Relaxed point defects in TaOI2 (C2/m)

Each is one defect in a periodic cell, named by the atoms that it adds and removes. Nearby atoms may have rearranged, and its site needn't be the most stable one. Unless it was free, the lattice is the bulk crystal's, which may come from another functional.

One interstitial O atom (I24O13Ta12, charge -1, atomic moments summing to 0.7 μB), loosely relaxed in r2SCAN+rVV10:
49
Lattice="5.7401 -5.7965 7.209 5.7401 5.7965 7.209 -9.7038 -5.7965 7.1771" pbc="T T T"
Ta -0.059 0.026 2.148
O -0.914 0.024 3.749
I 1.97 0.002 4.006
O -1.788 -1.903 5.561
Ta -1.639 -3.823 5.688
I -4.261 -3.865 6.571
I 3.59 -1.974 6.658
I 3.591 2.028 6.652
I 0.073 0.027 7.361
I -7.395 -5.774 7.643
I 0.18 -3.796 7.761
Ta -2.42 -3.835 8.642
O -2.475 -1.899 8.717
Ta 5.372 1.986 8.749
O -2.435 -5.772 8.757
Ta 5.374 -1.934 8.753
O 5.352 0.023 8.768
O 5.472 -3.881 8.909
O 5.474 3.927 8.906
I -4.739 -7.72 10.3
I -4.748 -3.814 10.301
I 2.913 -1.894 10.269
I 2.912 1.958 10.265
I 1.94 -5.744 10.404
I -1.052 0.018 11.079
I -1.185 -7.714 11.274
I -1.19 -3.838 11.277
I 6.565 -1.918 11.373
I 6.561 1.95 11.367
Ta 3.685 -5.772 12.587
Ta -3.432 0.024 12.696
O -3.454 -9.633 12.792
O -3.501 -5.772 12.849
O 3.951 -3.841 12.772
O -3.453 -1.912 12.792
O 4.128 0.027 12.84
Ta -3.513 -7.711 12.939
Ta -3.515 -3.833 12.936
Ta 4.101 -1.923 12.897
I 1.477 -1.87 13.781
I 1.285 -5.767 13.884
I 9.573 0.025 14.135
I -1.713 -7.72 15.046
I -1.719 -3.841 15.046
I 5.926 -1.954 14.974
Ta 3.287 -5.773 15.717
O 3.265 -3.849 15.926
Ta 3.32 -1.915 15.854
I 0.899 -5.77 17.49

One interstitial I atom (I25O12Ta12, charge +1), loosely relaxed in r2SCAN+rVV10:
49
Lattice="5.7401 -5.7965 7.209 5.7401 5.7965 7.209 -9.7038 -5.7965 7.1771" pbc="T T T"
Ta -0.384 -0.083 1.51
I 0.872 -0.089 4.112
O -1.498 -2.007 5.622
Ta -1.523 -3.941 5.698
Ta -1.534 -0.075 5.727
I -4.139 -3.936 6.573
I 3.56 -2.003 6.612
I 3.546 1.858 6.577
I -7.457 -5.864 7.805
I 0.331 -3.953 7.782
I 0.272 -0.066 7.832
Ta -2.253 -3.941 8.618
Ta -2.33 -0.081 8.643
O -2.397 -5.87 8.722
O -2.394 -2.017 8.72
Ta 5.354 -2.016 8.717
Ta 5.344 1.848 8.693
O 5.363 -3.945 8.812
O 5.356 -0.083 8.795
O 5.356 3.784 8.797
I -4.875 -6.965 10.307
I 2.967 -5.869 10.324
I -4.698 -3.934 10.277
I 2.967 -2.009 10.325
I 2.954 1.853 10.308
I -1.165 -7.819 11.274
I -1.086 -3.947 11.266
I 6.616 -2.015 11.32
I -1.163 -0.081 11.274
I 6.539 1.846 11.301
O -3.478 -9.743 12.821
O -3.465 -5.874 12.849
O 4.244 -3.944 12.828
O 4.242 -0.084 12.831
O -3.463 -2.016 12.851
Ta 4.207 -2.01 12.933
Ta -3.522 -7.803 12.976
Ta -3.52 -3.947 12.958
Ta -3.521 -0.09 12.983
I 1.574 -5.869 13.784
I 1.575 -2.009 13.776
I 9.297 -0.076 13.83
I -1.745 -3.949 14.944
I -1.719 -7.826 15.01
I 6.007 -2.036 15.043
Ta 3.405 -2.005 15.851
O 3.203 -3.945 16.014
I 0.886 -6.686 17.518
I 0.373 -3.93 17.563

One interstitial I atom (I25O12Ta12, charge +3), loosely relaxed in r2SCAN+rVV10:
49
Lattice="5.7401 -5.7965 7.209 5.7401 5.7965 7.209 -9.7038 -5.7965 7.1771" pbc="T T T"
I 0.936 -0.005 4.128
O -1.55 -1.923 5.433
Ta -1.625 -3.872 5.638
I -4.248 -3.863 6.51
I 3.503 -1.939 6.565
I 3.504 1.957 6.571
I 0.199 -0.003 7.624
I 0.181 -3.879 7.744
I -7.726 -5.795 7.767
Ta -2.325 -0.003 8.521
Ta -2.412 -3.865 8.569
O -2.451 -1.916 8.641
O -2.593 -5.799 8.73
Ta 5.271 -1.929 8.7
O 5.279 0.002 8.701
Ta 5.272 1.935 8.705
O 5.214 -3.904 8.844
O 5.215 3.909 8.848
Ta 5.09 -5.793 9.142
I -5.425 -5.795 10.214
I 2.586 -5.791 10.237
I -4.929 -3.046 10.234
I 2.857 -1.89 10.249
I 2.856 1.902 10.253
I -1.236 -7.725 11.212
I -1.24 -3.878 11.216
I -1.184 -0.004 11.185
I 6.55 -1.914 11.258
I 6.549 1.901 11.261
Ta 4.149 -5.796 12.581
O 4.19 -3.873 12.638
O -3.594 -5.794 12.741
O -3.551 -9.677 12.79
O -3.551 -1.913 12.79
Ta 4.115 -1.923 12.844
O 4.178 0 12.753
Ta -3.583 -7.726 12.926
Ta -3.583 -3.86 12.931
I 1.573 -5.79 13.709
I 1.491 -1.921 13.715
I 9.343 0.007 13.808
I -1.803 -7.732 14.969
I -1.802 -3.865 14.97
I 5.92 -1.932 14.95
O 3.29 -3.885 15.847
Ta 3.327 -1.936 15.776
I 0.978 -5.799 17.405
I 0.819 -2.748 17.442
Ta 2.209 -5.794 20.032

One interstitial I atom (I25O12Ta12, charge -1), loosely relaxed in r2SCAN+rVV10:
49
Lattice="5.7401 -5.7965 7.209 5.7401 5.7965 7.209 -9.7038 -5.7965 7.1771" pbc="T T T"
I 0.762 0.038 4.086
O -1.635 -1.93 5.588
Ta -1.616 -3.858 5.731
I 3.481 -1.923 6.43
I -4.232 -3.826 6.646
I 3.57 1.931 6.551
I 0.265 -3.874 7.744
I 0.267 -0.017 7.743
I -7.502 -5.789 7.878
Ta 5.172 -1.928 8.619
O -2.192 -5.825 8.693
Ta 5.291 -5.788 8.681
Ta -2.35 -3.877 8.673
O 5.194 -3.862 8.744
Ta -2.349 0.002 8.674
O 5.188 0.002 8.743
Ta 5.287 1.934 8.681
O -2.356 -1.939 8.818
O 5.264 3.866 8.784
I 2.72 -1.921 10.233
I -4.64 -7.741 10.257
I 2.868 -5.803 10.287
I -4.497 -4.47 10.275
I 2.862 1.951 10.286
I -1.074 -7.733 11.288
I -1.065 -3.871 11.308
I 6.117 -1.921 11.256
I -1.062 -0.004 11.309
I 6.506 1.887 11.295
O 3.998 -3.875 12.802
O -3.454 -1.928 12.755
O 3.994 0.016 12.802
O -3.437 -9.654 12.884
Ta -3.55 -7.729 12.901
O -3.439 -5.797 12.88
Ta 4.123 -5.791 12.944
Ta -3.488 -3.87 12.924
Ta 3.976 -1.925 12.893
Ta -3.481 0.007 12.929
I 9.311 0.007 13.753
I 1.507 -5.822 13.859
I 1.417 -1.923 13.873
I 6.006 -1.937 14.822
I -1.87 -7.716 14.993
I -1.768 -3.869 15.08
Ta 3.42 -1.939 15.803
O 3.549 -3.853 15.905
I 1.237 -5.227 17.494
I -0.49 -7.768 17.948

Ta in place of one O atom (I24O11Ta13, charge +1, atomic moments summing to 1.3 μB), loosely relaxed in r2SCAN+rVV10:
48
Lattice="5.7401 -5.7965 7.209 5.7401 5.7965 7.209 -9.7038 -5.7965 7.1771" pbc="T T T"
Ta -0.369 -0.055 1.356
I 0.923 -0.065 4.091
O -1.49 -1.938 5.679
Ta -1.594 -0.042 5.734
Ta -1.596 -3.865 5.754
I -4.214 -3.853 6.587
I 3.526 -1.966 6.56
I 3.512 1.939 6.629
I -7.463 -5.78 7.769
I 0.219 -3.862 7.847
I 0.23 -0.007 7.806
Ta 5.365 -1.882 8.568
Ta -2.413 -3.865 8.708
Ta 5.318 1.93 8.747
O -2.455 -5.8 8.758
O -2.451 -1.929 8.757
O 5.285 0.007 8.788
O 5.294 3.854 8.787
I -4.81 -7.729 10.273
I 2.853 -5.872 10.3
I -4.808 -3.857 10.325
I 2.845 -1.87 10.304
I 2.901 1.946 10.356
Ta 4.846 -3.867 10.477
I -1.137 -7.738 11.255
I -1.167 -3.875 11.304
I 6.654 -1.869 11.3
I -1.124 -0.006 11.252
I 6.569 1.929 11.34
O -3.498 -9.663 12.772
O -3.518 -5.797 12.817
O 4.296 -3.865 12.76
O -3.511 -1.936 12.816
Ta -3.541 -7.731 12.857
Ta 4.143 -1.892 12.946
Ta -3.53 0 12.854
O 4.246 0.005 12.891
Ta -3.569 -3.866 12.958
I 1.536 -5.782 13.763
I 1.535 -1.937 13.767
I 9.276 0.048 13.762
I -1.733 -7.767 14.978
I -1.753 -3.87 15.04
I 5.961 -1.944 15.026
Ta 3.341 -5.797 15.877
O 3.296 -3.865 15.94
Ta 3.335 -1.933 15.882
I 0.938 -5.789 17.48

Ta in place of one O atom (I24O11Ta13, charge +3), loosely relaxed in r2SCAN+rVV10:
48
Lattice="5.7401 -5.7965 7.209 5.7401 5.7965 7.209 -9.7038 -5.7965 7.1771" pbc="T T T"
Ta -0.357 -0.103 1.329
I 0.925 -0.031 4.058
O -1.497 -1.926 5.616
Ta -1.589 -3.865 5.741
Ta -1.609 -0.057 5.806
I -4.2 -3.864 6.574
I 3.546 -1.966 6.56
I 3.527 1.94 6.625
I -7.466 -5.783 7.763
I 0.209 -3.869 7.829
I 0.229 -0.001 7.819
Ta 5.386 -1.83 8.54
Ta -2.417 -3.867 8.703
Ta 5.323 1.931 8.742
O -2.445 -5.804 8.756
O -2.442 -1.93 8.759
O 5.292 -0.001 8.79
O 5.295 3.865 8.79
I -4.81 -7.729 10.276
I 2.841 -5.831 10.265
I -4.803 -3.859 10.324
I 2.842 -1.881 10.261
I 2.903 1.941 10.334
Ta 4.798 -3.862 10.581
I -1.134 -7.748 11.26
I -1.169 -3.88 11.299
I 6.669 -1.903 11.267
I -1.127 -0.001 11.267
I 6.585 1.928 11.324
O 4.28 -3.867 12.744
Ta -3.522 -7.726 12.819
Ta -3.519 -0.006 12.822
O 4.242 -0.006 12.826
O -3.533 -9.662 12.882
O -3.531 -5.801 12.863
Ta -3.554 -3.866 12.933
O -3.53 -1.931 12.862
Ta 4.133 -1.879 13.006
I 1.529 -5.783 13.779
I 1.532 -1.934 13.771
I 9.285 0.045 13.764
I -1.727 -7.76 14.966
I -1.759 -3.873 15.042
I 5.963 -1.946 15.028
Ta 3.332 -5.802 15.909
O 3.307 -3.867 15.936
Ta 3.328 -1.932 15.903
I 0.937 -5.783 17.485

Ta in place of one O atom (I24O11Ta13, charge +5), relaxed in r2SCAN+rVV10:
48
Lattice="5.7401 -5.7965 7.209 5.7401 5.7965 7.209 -9.7038 -5.7965 7.1771" pbc="T T T"
Ta -0.371 -0.082 1.363
I 0.965 0 4.04
O -1.508 -1.916 5.545
Ta -1.58 -3.863 5.728
Ta -1.612 -0.082 5.829
I -4.19 -3.86 6.566
I 3.566 -1.974 6.56
I 3.54 1.936 6.635
I -7.484 -5.769 7.744
I 0.208 -3.869 7.82
I 0.225 0 7.827
Ta 5.379 -1.848 8.572
O -2.415 -5.806 8.72
Ta -2.419 -3.865 8.705
O -2.417 -1.926 8.723
O 5.294 -0.029 8.806
Ta 5.316 1.934 8.76
O 5.291 3.896 8.818
I 2.833 -5.791 10.23
I 2.852 -1.933 10.232
I -4.806 -7.722 10.275
I -4.793 -3.863 10.325
I 2.909 1.937 10.322
Ta 4.771 -3.878 10.742
I -1.135 -7.742 11.262
I -1.172 -3.876 11.298
I 6.699 -1.944 11.252
I -1.132 -0.006 11.261
I 6.584 1.927 11.32
O 4.236 -3.866 12.729
Ta -3.506 -7.723 12.798
Ta -3.505 -0.012 12.783
O 4.231 -0.014 12.754
O -3.539 -9.664 12.885
O -3.543 -5.807 12.89
Ta -3.545 -3.868 12.929
O -3.546 -1.924 12.889
Ta 4.13 -1.849 13.03
I 1.521 -5.788 13.786
I 1.523 -1.924 13.786
I 9.305 0.051 13.762
I -1.735 -7.766 14.957
I 5.959 -1.952 15.035
I -1.772 -3.868 15.056
Ta 3.314 -5.804 15.933
O 3.328 -3.866 15.899
Ta 3.31 -1.926 15.938
I 0.934 -5.785 17.477

Ta in place of one O atom (I24O11Ta13, charge +7), relaxed in r2SCAN+rVV10:
48
Lattice="5.7401 -5.7965 7.209 5.7401 5.7965 7.209 -9.7038 -5.7965 7.1771" pbc="T T T"
Ta -0.378 -0.123 1.441
I 0.985 0.033 4.07
Ta -1.455 -3.862 5.285
O -1.474 -1.915 5.353
Ta -1.616 -0.081 5.774
I -4.076 -3.856 6.514
I 3.595 -1.951 6.605
I 3.671 1.932 6.746
I 0.121 -3.87 7.675
I -7.502 -5.787 7.772
I 0.2 -0.027 7.792
Ta 5.369 -1.811 8.644
O -2.376 -5.787 8.671
Ta -2.438 -3.864 8.691
O -2.379 -1.941 8.675
O 5.242 0.009 9.02
O 5.244 3.854 9.028
Ta 5.151 1.931 9.279
I 2.805 -5.759 10.224
I 2.813 -1.963 10.225
I -4.798 -7.718 10.281
I -4.794 -3.863 10.287
I 2.617 1.936 10.263
Ta 4.778 -3.869 10.735
I -1.139 -7.735 11.258
I -1.139 -3.87 11.264
I 6.727 -1.972 11.282
I -1.138 -0.01 11.257
I 6.85 1.924 11.405
O 4.264 -0.013 12.561
O 4.215 -3.866 12.727
Ta -3.494 -7.73 12.814
Ta -3.484 -3.869 12.814
Ta -3.491 -0.008 12.804
O -3.558 -9.665 12.928
O -3.556 -5.787 12.916
O -3.558 -1.946 12.916
Ta 4.131 -1.849 12.971
I 1.522 -5.797 13.784
I 1.529 -1.916 13.783
I 9.337 0.021 13.815
I -1.756 -7.758 14.983
I 5.938 -1.923 14.998
I -1.914 -3.871 15.068
Ta 3.3 -5.797 15.92
O 3.367 -3.864 15.863
Ta 3.299 -1.93 15.925
I 0.942 -5.785 17.489

Ta in place of one O atom (I24O11Ta13, charge -1), loosely relaxed in r2SCAN+rVV10:
48
Lattice="5.7401 -5.7965 7.209 5.7401 5.7965 7.209 -9.7038 -5.7965 7.1771" pbc="T T T"
I 0.925 -0.082 4.081
Ta -1.559 -0.01 5.65
O -1.539 -1.926 5.688
Ta -1.583 -3.842 5.768
I -4.218 -3.842 6.59
I 3.523 -1.958 6.58
I 3.512 1.921 6.602
I -7.471 -5.807 7.772
I 0.25 0.032 7.766
I 0.242 -3.851 7.859
Ta 5.331 -5.779 8.626
Ta -2.401 -3.854 8.686
Ta 5.335 -1.987 8.66
O -2.418 -1.916 8.731
Ta 5.316 1.913 8.725
O -2.422 -5.787 8.754
O 5.272 -0.008 8.793
O 5.301 3.829 8.774
I -4.799 -7.717 10.273
I 2.853 -5.895 10.269
I -4.794 -3.86 10.313
I 2.817 -1.897 10.342
I 2.896 1.906 10.362
Ta 4.836 -3.883 10.477
I -1.126 -0.008 11.231
I -1.132 -7.721 11.264
I -1.16 -3.866 11.296
I 6.649 -1.888 11.346
I 6.563 1.914 11.343
O -3.473 -9.667 12.668
O -3.518 -5.809 12.814
O 4.22 -3.83 12.833
O -3.517 -1.939 12.808
Ta -3.55 -7.756 12.912
O 4.197 0.028 12.923
Ta -3.562 -3.872 12.961
Ta 4.161 -1.877 12.955
I 1.55 -5.763 13.724
I 9.259 0.019 13.748
I 1.531 -1.906 13.777
I -1.742 -7.761 15.007
I -1.745 -3.896 15.039
I 5.988 -1.913 15.038
Ta 3.359 -5.785 15.823
O 3.326 -3.853 15.932
Ta 3.349 -1.924 15.873
I 0.958 -5.801 17.456
Ta 2.193 -5.786 20.102

Ta in place of one O atom (I24O11Ta13, charge +2, atomic moments summing to 0.6 μB), loosely relaxed in r2SCAN+rVV10:
48
Lattice="5.7401 -5.7965 7.209 5.7401 5.7965 7.209 -9.7038 -5.7965 7.1771" pbc="T T T"
Ta -0.359 -0.079 1.304
I 0.912 -0.049 4.083
O -1.508 -1.925 5.639
Ta -1.585 -3.865 5.756
Ta -1.597 -0.038 5.795
I 3.527 -1.962 6.541
I -4.199 -3.856 6.588
I 3.512 1.942 6.631
I -7.458 -5.772 7.752
I 0.216 -3.866 7.846
I 0.228 0.003 7.833
Ta 5.384 -1.858 8.517
Ta -2.415 -3.866 8.717
O -2.446 -5.802 8.769
O -2.444 -1.93 8.767
O 5.286 0.002 8.793
Ta 5.312 1.929 8.757
O 5.291 3.859 8.791
I -4.819 -7.736 10.27
I 2.868 -5.837 10.297
I -4.81 -3.858 10.329
I 2.865 -1.89 10.297
Ta 4.872 -3.862 10.428
I 2.897 1.94 10.355
I -1.131 -7.75 11.267
I -1.169 -3.875 11.311
I 6.654 -1.889 11.298
I -1.122 0 11.26
I 6.577 1.921 11.339
O 4.278 -3.863 12.716
O -3.524 -9.662 12.834
Ta -3.531 -7.725 12.824
O -3.526 -5.797 12.832
O -3.522 -1.935 12.832
Ta -3.525 -0.006 12.821
O 4.231 -0.008 12.847
Ta -3.568 -3.866 12.957
Ta 4.138 -1.895 13.006
I 9.272 0.043 13.745
I 1.533 -5.777 13.779
I 1.531 -1.934 13.784
I -1.717 -7.765 14.958
I -1.762 -3.869 15.05
I 5.964 -1.947 15.039
Ta 3.332 -5.8 15.904
Ta 3.328 -1.933 15.908
O 3.302 -3.866 15.954
I 0.928 -5.793 17.477

Ta in place of one O atom (I24O11Ta13, charge +4, atomic moments summing to 0.8 μB), loosely relaxed in r2SCAN+rVV10:
48
Lattice="5.7401 -5.7965 7.209 5.7401 5.7965 7.209 -9.7038 -5.7965 7.1771" pbc="T T T"
Ta -0.362 -0.092 1.33
I 0.946 -0.017 4.051
O -1.513 -1.918 5.581
Ta -1.582 -3.864 5.736
Ta -1.611 -0.068 5.836
I -4.193 -3.862 6.57
I 3.55 -1.966 6.557
I 3.533 1.934 6.629
I -7.47 -5.776 7.752
I 0.209 -3.868 7.825
I 0.23 0.003 7.828
Ta 5.385 -1.84 8.542
O -2.414 -5.804 8.741
Ta -2.421 -3.866 8.708
O -2.414 -1.928 8.743
Ta 5.318 1.933 8.75
O 5.296 -0.016 8.794
O 5.296 3.882 8.797
I 2.836 -5.806 10.247
I 2.848 -1.909 10.246
I -4.81 -7.729 10.275
I -4.802 -3.863 10.321
I 2.906 1.939 10.327
Ta 4.792 -3.869 10.648
I -1.134 -7.742 11.266
I -1.166 -3.878 11.304
I 6.688 -1.925 11.258
I -1.129 -0.001 11.268
I 6.586 1.926 11.323
O 4.252 -3.866 12.711
Ta -3.511 -7.725 12.807
Ta -3.509 -0.01 12.802
O 4.227 -0.013 12.79
O -3.551 -9.663 12.893
O -3.551 -5.805 12.881
Ta -3.546 -3.868 12.927
O -3.551 -1.927 12.879
Ta 4.13 -1.865 13.038
I 1.522 -5.784 13.783
I 1.525 -1.927 13.782
I 9.289 0.042 13.758
I -1.727 -7.763 14.962
I -1.766 -3.87 15.05
I 5.964 -1.954 15.036
Ta 3.32 -5.803 15.923
O 3.333 -3.866 15.915
Ta 3.316 -1.928 15.924
I 0.935 -5.784 17.479

Ta in place of one O atom (I24O11Ta13, charge +8, atomic moments summing to 0.5 μB), loosely relaxed in r2SCAN+rVV10:
48
Lattice="5.7401 -5.7965 7.209 5.7401 5.7965 7.209 -9.7038 -5.7965 7.1771" pbc="T T T"
Ta -0.394 -0.144 1.494
I 1.004 0.058 4.086
Ta -1.453 -3.861 5.281
O -1.481 -1.913 5.359
Ta -1.624 -0.092 5.788
I -4.08 -3.859 6.513
I 3.637 -1.954 6.618
I 3.686 1.931 6.783
I 0.12 -3.858 7.677
I -7.538 -5.784 7.75
I 0.21 -0.037 7.776
O -2.366 -5.788 8.685
Ta -2.44 -3.865 8.68
O -2.369 -1.944 8.684
Ta 5.354 -1.788 8.709
O 5.225 0.007 9.085
O 5.226 3.859 9.088
Ta 5.139 1.933 9.321
I 2.78 -5.743 10.213
I 2.801 -1.986 10.225
I -4.82 -7.725 10.259
I -4.792 -3.851 10.295
I 2.58 1.941 10.279
Ta 4.755 -3.879 10.778
I -1.101 -7.742 11.248
I -1.143 -3.866 11.264
I 6.732 -1.994 11.302
I -1.113 -0.004 11.252
I 6.868 1.926 11.435
O 4.255 -0.012 12.573
Ta -3.462 -7.734 12.693
O 4.213 -3.865 12.726
Ta -3.47 -0.009 12.71
Ta -3.483 -3.871 12.816
O -3.534 -9.663 12.872
O -3.534 -5.805 12.887
O -3.539 -1.937 12.892
Ta 4.118 -1.835 12.992
I 1.517 -5.812 13.774
I 1.518 -1.902 13.77
I 9.37 0.026 13.817
I -1.799 -7.756 14.97
I 5.952 -1.917 14.977
I -1.951 -3.864 15.093
Ta 3.31 -5.801 15.887
O 3.382 -3.866 15.865
Ta 3.311 -1.931 15.883
I 0.923 -5.792 17.473

Ta in place of one O atom (I24O11Ta13, charge +6, atomic moments summing to 0.8 μB), loosely relaxed in r2SCAN+rVV10:
48
Lattice="5.7401 -5.7965 7.209 5.7401 5.7965 7.209 -9.7038 -5.7965 7.1771" pbc="T T T"
Ta -0.365 -0.132 1.403
I 0.968 0.012 4.076
Ta -1.466 -3.863 5.313
O -1.489 -1.921 5.402
Ta -1.618 -0.066 5.788
I -4.091 -3.858 6.527
I 3.577 -1.941 6.592
I 3.665 1.931 6.736
I 0.13 -3.871 7.69
I -7.483 -5.798 7.776
I 0.21 -0.025 7.79
Ta 5.376 -1.804 8.609
O -2.371 -5.785 8.688
Ta -2.434 -3.864 8.687
O -2.372 -1.944 8.693
O 5.238 0.021 9.018
O 5.244 3.84 9.02
Ta 5.149 1.931 9.276
I 2.809 -5.782 10.236
I 2.811 -1.944 10.233
I -4.799 -7.725 10.278
I -4.789 -3.862 10.285
I 2.618 1.94 10.275
Ta 4.794 -3.865 10.638
I -1.137 -7.738 11.261
I -1.141 -3.872 11.266
I 6.711 -1.952 11.282
I -1.131 -0.001 11.263
I 6.838 1.924 11.415
O 4.248 -0.008 12.609
O 4.227 -3.866 12.698
Ta -3.5 -7.732 12.821
Ta -3.485 -3.868 12.813
Ta -3.494 -0.005 12.819
O -3.565 -9.664 12.939
O -3.558 -5.785 12.908
O -3.558 -1.949 12.91
Ta 4.125 -1.865 12.987
I 1.521 -5.792 13.78
I 1.526 -1.916 13.776
I 9.323 0.016 13.803
I -1.744 -7.75 14.982
I 5.95 -1.926 14.994
I -1.91 -3.873 15.064
Ta 3.31 -5.795 15.907
O 3.376 -3.864 15.878
Ta 3.31 -1.932 15.904
I 0.942 -5.781 17.489

Ta in place of one I atom (I23O12Ta13, charge +2), relaxed in r2SCAN+rVV10:
48
Lattice="5.7401 -5.7965 7.209 5.7401 5.7965 7.209 -9.7038 -5.7965 7.1771" pbc="T T T"
I 0.863 0.055 3.847
O -1.482 -1.919 5.55
Ta -1.51 0.017 5.624
Ta -1.478 -3.846 5.786
I -4.077 -3.817 6.627
I 3.545 -1.801 6.577
I 3.589 1.941 6.623
I 0.257 0.009 7.786
I 0.297 -3.803 7.874
Ta 5.063 -5.681 8.533
O 5.347 -3.851 8.583
O 5.621 3.931 8.613
Ta -2.325 -3.835 8.725
Ta 5.35 -1.911 8.68
O 5.477 0.029 8.679
Ta 5.382 1.885 8.745
O -2.265 -5.779 8.826
O -2.274 -1.862 8.873
I -4.709 -7.659 10.285
I 2.853 -5.839 10.268
I -4.708 -3.855 10.31
I 3.01 -1.885 10.295
I 3.043 1.955 10.295
I -1.088 -7.792 11.346
I 6.621 -1.93 11.257
I 6.62 1.977 11.311
I -1.094 -3.784 11.356
O 4.25 -3.849 12.738
I -1.148 -0.037 12.653
O -3.67 -9.579 12.834
O -3.794 -1.849 12.752
O 4.278 0.021 12.819
Ta -3.51 -7.649 12.93
O -3.444 -5.748 12.906
Ta -3.465 -3.832 12.912
Ta 4.275 -1.915 12.953
I 1.589 -5.791 13.644
I 8.875 0.059 13.73
I 1.685 -1.956 13.825
Ta -2.688 -1.614 14.408
I -1.701 -7.882 15.008
I 6.046 -1.97 15.052
I -1.524 -4.029 15.174
Ta 3.323 -5.782 15.693
Ta 3.43 -1.926 15.927
O 3.46 -3.905 16.063
I 0.939 -5.792 17.326
Ta 1.756 -5.617 20.086

Ta in place of one I atom (I23O12Ta13, charge +4, atomic moments summing to 1.5 μB), loosely relaxed in r2SCAN+rVV10:
48
Lattice="5.7401 -5.7965 7.209 5.7401 5.7965 7.209 -9.7038 -5.7965 7.1771" pbc="T T T"
Ta -0.891 -1.806 3.623
I 1.05 0.205 4.136
O -1.383 -1.808 5.621
Ta -1.529 -3.844 5.799
I 3.495 -1.806 6.518
I -4.146 -3.727 6.562
I 3.582 2.067 6.61
I -7.42 -5.648 7.77
I 0.261 -3.766 7.863
I 0.263 0.139 7.864
Ta 5.291 -1.812 8.513
Ta 5.419 -5.572 8.63
Ta 5.421 1.952 8.633
O -2.428 -5.673 8.726
Ta -2.379 -3.741 8.712
O -2.386 -1.809 8.701
O 5.426 -3.694 8.888
O 5.42 0.072 8.882
O 5.44 3.986 8.86
I -4.827 -7.603 10.287
I 2.925 -5.617 10.312
I -4.761 -3.72 10.302
I 2.978 -1.807 10.324
I 2.921 2.007 10.311
I -1.151 -7.614 11.284
I -1.13 -3.746 11.287
I -1.127 0.114 11.289
I 6.785 1.974 11.342
Ta -3.539 -7.608 12.84
O 4.367 -3.687 12.803
O 4.364 0.072 12.804
O -3.573 -9.54 12.852
O -3.572 -5.675 12.851
Ta -3.488 -3.745 12.873
O -3.542 -1.811 12.895
Ta 4.216 -5.568 13.005
Ta 4.033 -1.807 13.046
I 1.597 -5.674 13.766
I 1.459 -1.802 13.81
I 9.319 0.11 13.823
I -1.763 -7.611 15.039
I -1.681 -3.785 14.978
I 5.956 -1.81 14.994
Ta 3.36 -5.672 15.922
O 3.312 -3.742 15.934
Ta 3.295 -1.808 15.93
I 0.972 -5.684 17.51
Ta 2.251 -5.674 20.082

Ta in place of one I atom (I23O12Ta13, charge +6), loosely relaxed in r2SCAN+rVV10:
48
Lattice="5.7401 -5.7965 7.209 5.7401 5.7965 7.209 -9.7038 -5.7965 7.1771" pbc="T T T"
Ta -0.893 -1.769 3.615
I 1.068 0.159 4.138
O -1.414 -1.809 5.546
Ta -1.546 -3.858 5.829
I 3.532 -1.812 6.538
I -4.154 -3.728 6.592
I 3.596 2.07 6.592
I -7.432 -5.66 7.764
I 0.249 -3.756 7.859
I 0.25 0.119 7.862
Ta 5.42 -5.565 8.598
Ta 5.278 -1.815 8.556
Ta 5.416 1.939 8.601
O -2.354 -5.672 8.694
O -2.329 -1.808 8.669
Ta -2.396 -3.744 8.754
O 5.369 -3.723 8.917
O 5.361 0.093 8.897
O 5.383 3.987 8.897
I -4.78 -7.605 10.302
I 2.88 -5.673 10.301
I -4.756 -3.722 10.3
I 2.953 -1.811 10.317
I 2.903 2.072 10.304
I -1.135 -7.614 11.286
I -1.118 -3.746 11.291
I -1.114 0.111 11.291
I 6.77 2.029 11.342
O 4.327 -3.717 12.748
Ta -3.472 -3.748 12.832
O 4.317 0.092 12.764
O -3.55 -9.545 12.903
Ta -3.514 -7.606 12.857
O -3.552 -5.67 12.901
O -3.535 -1.809 12.931
Ta 4.198 -5.56 13.032
Ta 4.04 -1.812 13.014
I 1.588 -5.676 13.806
I 1.49 -1.807 13.817
I 9.337 0.111 13.796
I 5.96 -1.815 14.942
I -1.696 -3.77 14.978
I -1.788 -7.616 15.085
O 3.392 -3.748 15.901
Ta 3.317 -1.806 15.931
Ta 3.341 -5.666 15.973
I 0.986 -5.672 17.51
Ta 2.271 -5.67 20.034

Ta in place of one I atom (I23O12Ta13, charge -2), loosely relaxed in r2SCAN+rVV10:
48
Lattice="5.7401 -5.7965 7.209 5.7401 5.7965 7.209 -9.7038 -5.7965 7.1771" pbc="T T T"
Ta -0.317 0 1.435
I 0.887 -0.008 4.002
O -1.53 -1.937 5.631
Ta -1.533 -3.867 5.72
I -4.177 -3.866 6.566
I 3.487 -1.89 6.558
I 3.488 1.902 6.559
Ta -7.607 -5.792 7.811
I 0.269 -3.876 7.823
I 0.23 -0.013 7.802
Ta -2.367 -3.868 8.664
Ta 5.267 -1.953 8.678
O 5.468 -0.002 8.735
Ta 5.277 1.951 8.674
O -2.376 -5.802 8.755
O 5.175 -3.824 8.8
O -2.386 -1.94 8.765
O 5.183 3.821 8.796
I -4.79 -7.687 10.258
I -4.78 -3.919 10.26
I 2.888 -1.891 10.332
I 2.905 1.89 10.338
I 2.824 -5.794 10.39
I -1.132 -7.734 11.289
I -1.136 -3.876 11.288
I 6.58 -1.931 11.295
I -1.133 -0.009 11.33
I 6.581 1.921 11.297
O -3.575 -9.622 12.744
O -3.573 -1.977 12.747
O 4.209 -3.864 12.839
Ta -3.589 -7.748 12.916
Ta 4.145 -5.799 12.899
Ta -3.587 -3.848 12.916
Ta 4.203 -1.934 12.927
O 4.223 -0.002 12.856
O -3.366 -5.799 12.96
Ta -3.444 -0.003 12.989
I 1.519 -5.786 13.769
I 1.559 -1.921 13.786
I 9.261 0.003 13.751
I -1.764 -8.38 15.036
I -1.756 -3.232 15.027
I 6.006 -1.942 15.032
Ta 3.305 -5.801 15.862
Ta 3.372 -1.939 15.876
O 3.353 -3.867 15.973
I 0.9 -5.804 17.372
